Relaxed surfaces of MoMn7As4 (P4mm)

Miller indices refer to the conventional cell with roughly a = 5.3 Å, c = 6.3 Å. A slab's termination, or an adsorbate's site, needn't be the most stable one. Unless it was free, the lattice is the bulk crystal's, which may come from another functional.

A (001) slab (8 As, 14 Mn and 2 Mo atoms, net moment 0.1 μB), relaxed in r2SCAN with the first 8 atoms held:
24
Lattice="5.345 0 0 0 5.345 0 0 0 25.1507" pbc="T T F"
As 2.672 2.672 11.085
As 0 0 11.162
Mn 2.672 0 11.509
Mn 0 2.672 11.509
Mn 2.672 2.672 13.642
Mo 0 0 13.765
As 2.672 0 14.029
As 0 2.672 14.029
As 2.672 0 7.532
As 0 2.672 7.532
Mn 2.672 2.672 7.459
Mo 0 0 7.594
Mn 1.327 1.327 9.397
Mn 4.018 1.327 9.397
Mn 1.327 4.018 9.397
Mn 4.018 4.018 9.397
Mn 1.321 1.321 15.759
Mn 4.024 1.321 15.759
Mn 1.321 4.024 15.759
Mn 4.024 4.024 15.759
As 2.672 2.672 17.51
As 0 0 17.7
Mn 2.672 0 17.694
Mn 0 2.672 17.694
